Relaxed crystal structures

PbCo2H3O2(PO4)2 (P-1), relaxed in r2SCAN+U:
{"group": "P-1", "cell": {"a": 5.317, "b": 5.437, "c": 7.38, "alpha": 110.32, "beta": 110.4, "gamma": 71.18}, "sites": [["Pb", "1a", 0, 0, 0], ["Co", "1g", 0, 0.5, 0.5], ["Co", "1f", 0.5, 0, 0.5], ["P", "2i", 0.406, 0.4223, 0.2131], ["O", "2i", 0.8554, 0.8412, 0.412], ["O", "2i", 0.2932, 0.3192, 0.3387], ["O", "2i", 0.7282, 0.3337, 0.2761], ["O", "2i", 0.317, 0.7307, 0.261], ["O", "2i", 0.2976, 0.2865, -0.0057], ["H", "1b", 0, 0, 0.5], ["H", "2i", 0.8137, 0.7995, 0.2652]]}

Co3(PO4)2(OH)2 (P-1), relaxed in r2SCAN+U:
{"group": "P-1", "cell": {"a": 5.054, "b": 5.279, "c": 7.128, "alpha": 112.5, "beta": 111.43, "gamma": 86}, "sites": [["Co", "1a", 0, 0, 0], ["Co", "1c", 0, 0.5, 0], ["Co", "1f", 0.5, 0, 0.5], ["P", "2i", 0.3822, 0.6574, 0.7394], ["O", "2i", 0.1442, 0.8958, 0.2476], ["O", "2i", 0.1794, 0.6923, 0.8659], ["O", "2i", 0.6925, 0.7375, 0.9096], ["O", "2i", 0.301, 0.8673, 0.6308], ["O", "2i", 0.3492, 0.3579, 0.5908], ["H", "2i", 0.0002, 0.9593, 0.3152]]}

Co3O(PO4)2(OH) (P1), relaxed in r2SCAN+U:
{"group": "P1", "cell": {"a": 5.032, "b": 5.242, "c": 7.286, "alpha": 112.5, "beta": 110.84, "gamma": 87.32}, "sites": [["Co", "1a", 0, 0, 0], ["Co", "1a", -0.0053, 0.4797, -0.0214], ["Co", "1a", 0.5158, -0.0016, 0.5098], ["P", "1a", 0.3728, 0.6524, 0.7336], ["P", "1a", 0.631, 0.3397, 0.2646], ["O", "1a", 0.1332, 0.8594, 0.2251], ["O", "1a", 0.8507, 0.14, 0.7823], ["O", "1a", 0.1648, 0.6856, 0.8559], ["O", "1a", 0.8485, 0.3149, 0.1525], ["O", "1a", 0.6836, 0.7306, 0.9057], ["O", "1a", 0.3225, 0.2652, 0.0916], ["O", "1a", 0.3081, 0.8633, 0.631], ["O", "1a", 0.6912, 0.1171, 0.3587], ["O", "1a", 0.3366, 0.3542, 0.583], ["O", "1a", 0.6733, 0.6341, 0.4228], ["H", "1a", 0.992, 0.9146, 0.2943]]}

PbCo2(PO4)2(OH)2 (C2/m), relaxed in r2SCAN+U:
{"group": "C2/m", "cell": {"a": 8.575, "b": 5.806, "c": 7.375, "beta": 112.01}, "sites": [["Pb", "2a", 0, 0, 0], ["Co", "4f", 0.25, 0.25, 0.5], ["H", "4i", 0.2319, 0, 0.7456], ["P", "4i", 0.4284, 0, 0.236], ["O", "4i", 0.1726, 0, 0.6042], ["O", "4i", 0.312, 0, 0.024], ["O", "4i", 0.3124, 0, 0.3633], ["O", "8j", 0.0379, 0.2809, 0.2864]]}

Co3(HPO4)(PO4)(OH)2 (P1), relaxed in r2SCAN+U:
{"group": "P1", "cell": {"a": 5.151, "b": 5.45, "c": 7.295, "alpha": 110.92, "beta": 110.92, "gamma": 88.54}, "sites": [["Co", "1a", 0, 0, 0], ["Co", "1a", 0.9896, 0.5063, 1.0041], ["Co", "1a", 0.4853, -0.0021, 0.5124], ["P", "1a", 0.3649, 0.6184, 0.7445], ["P", "1a", 0.6231, 0.3292, 0.2546], ["O", "1a", 0.1064, 0.8972, 0.2374], ["O", "1a", 0.8825, 0.1133, 0.7677], ["O", "1a", 0.1998, 0.7067, 0.8959], ["O", "1a", 0.7934, 0.2873, 0.112], ["O", "1a", 0.679, 0.7033, 0.8783], ["O", "1a", 0.312, 0.3135, 0.1305], ["O", "1a", 0.2627, 0.7643, 0.5899], ["O", "1a", 0.6875, 0.1373, 0.367], ["O", "1a", 0.3077, 0.3201, 0.6383], ["O", "1a", 0.7135, 0.6295, 0.4132], ["H", "1a", 0.9642, 0.9618, 0.2984], ["H", "1a", 0.9231, 0.6792, 0.4769], ["H", "1a", 0.0277, 0.1009, 0.7091]]}
